Relaxed surfaces of Cu6LiO8 (Fm-3m)

Miller indices refer to the conventional cell with roughly a = 8.9 Å. A slab's termination, or an adsorbate's site, needn't be the most stable one. Unless it was free, the lattice is the bulk crystal's, which may come from another functional.

A (111) slab (12 Cu, 2 Li and 16 O atoms, net moment 4.9 μB), relaxed in r2SCAN with the first 15 atoms held:
30
Lattice="6.3194 0 0 -3.1597 5.4727 0 0 0 22.9914" pbc="T T F"
O 0 0 10.006
Cu 0 1.824 10.384
Cu -1.58 4.561 10.384
Cu 1.58 4.561 10.384
O 0 3.648 10.762
O 0 1.572 12.23
O -1.798 4.687 12.23
O 1.798 4.687 12.23
Cu 1.58 0.912 12.964
Cu 4.74 0.912 12.964
Li 0 3.648 12.964
Cu 3.16 3.648 12.964
O 3.16 0.252 13.698
O 1.798 2.61 13.698
O 4.521 2.61 13.698
O 1.838 1.061 7.268
O 4.481 1.061 7.268
O 3.16 3.35 7.268
Li 0 0 7.878
Cu 3.16 0.047 7.9
Cu 1.62 2.713 7.9
Cu 4.699 2.713 7.9
O 0 2.086 8.54
O -1.353 4.43 8.54
O 1.353 4.43 8.54
Cu 3.16 0.036 15.582
Cu 1.611 2.718 15.582
Cu 4.708 2.718 15.582
O 0 3.648 15.811
O 3.16 1.824 16.101

A (111) slab (12 Cu, 2 Li and 16 O atoms, net moment 5.3 μB), relaxed in r2SCAN with the first 15 atoms held:
30
Lattice="6.3194 0 0 -3.1597 5.4727 0 0 0 22.9914" pbc="T T F"
O 1.838 1.061 6.018
O 4.481 1.061 6.018
O 3.16 3.35 6.018
Li 0 0 6.628
Cu 3.16 0.047 6.65
Cu 1.62 2.713 6.65
Cu 4.699 2.713 6.65
O 0 2.086 7.29
O -1.353 4.43 7.29
O 1.353 4.43 7.29
O 0 0 8.756
Cu 0 1.824 9.134
Cu -1.58 4.561 9.134
Cu 1.58 4.561 9.134
O 0 3.648 9.512
O 0 1.56 10.979
O -1.809 4.693 10.979
O 1.809 4.693 10.979
Li 0 3.648 11.588
Cu 1.581 0.913 11.735
Cu 4.738 0.913 11.735
Cu 3.16 3.647 11.735
O 3.16 0.208 12.46
O 1.76 2.633 12.46
O 4.56 2.633 12.46
Cu 3.16 0.029 14.34
Cu 1.605 2.722 14.34
Cu 4.714 2.722 14.34
O 0 3.648 14.606
O 3.16 1.824 14.838

A (111) slab with F added as an adsorbate (12 Cu, 1 F, 2 Li and 16 O atoms, net moment 4.9 μB), relaxed in r2SCAN with the first 15 atoms held:
31
Lattice="6.3194 0 0 -3.1597 5.4727 0 0 0 22.9914" pbc="T T F"
O 1.838 1.061 6.018
O 4.481 1.061 6.018
O 3.16 3.35 6.018
Li 0 0 6.628
Cu 3.16 0.047 6.65
Cu 1.62 2.713 6.65
Cu 4.699 2.713 6.65
O 0 2.086 7.29
O -1.353 4.43 7.29
O 1.353 4.43 7.29
O 0 0 8.756
Cu 0 1.824 9.134
Cu -1.58 4.561 9.134
Cu 1.58 4.561 9.134
O 0 3.648 9.512
O 0.016 1.56 10.978
O -1.817 4.698 10.983
O 1.816 4.679 10.978
Li 0.001 3.648 11.599
Cu 1.578 0.902 11.724
Cu 3.168 3.655 11.724
Cu 4.771 0.894 11.759
O 3.145 0.211 12.4
O 1.81 2.604 12.42
O 4.55 2.643 12.4
F 5.636 0.394 13.794
Cu -1.407 2.543 14.268
Cu 1.76 2.632 14.304
Cu 0.254 5.419 14.268
O 0.161 3.555 14.475
O 3.302 1.742 14.771

A (111) slab with F added as an adsorbate (12 Cu, 1 F, 2 Li and 16 O atoms, net moment 4.9 μB), relaxed in r2SCAN with the first 15 atoms held:
31
Lattice="6.3194 0 0 -3.1597 5.4727 0 0 0 22.9914" pbc="T T F"
O 1.838 1.061 6.018
O 4.481 1.061 6.018
O 3.16 3.35 6.018
Li 0 0 6.628
Cu 3.16 0.047 6.65
Cu 1.62 2.713 6.65
Cu 4.699 2.713 6.65
O 0 2.086 7.29
O -1.353 4.43 7.29
O 1.353 4.43 7.29
O 0 0 8.756
Cu 0 1.824 9.134
Cu -1.58 4.561 9.134
Cu 1.58 4.561 9.134
O 0 3.648 9.512
O 0 1.564 10.972
O -1.806 4.691 10.972
O 1.806 4.691 10.972
Li 0 3.648 11.593
Cu 1.542 0.89 11.782
Cu 4.777 0.89 11.782
Cu 3.16 3.692 11.782
O 3.16 0.217 12.437
O 1.768 2.628 12.437
O 4.552 2.628 12.437
F 0 0 13.323
Cu 3.16 0.028 14.308
Cu 1.604 2.722 14.308
Cu 4.715 2.722 14.308
O 0 3.648 14.545
O 3.16 1.824 14.788
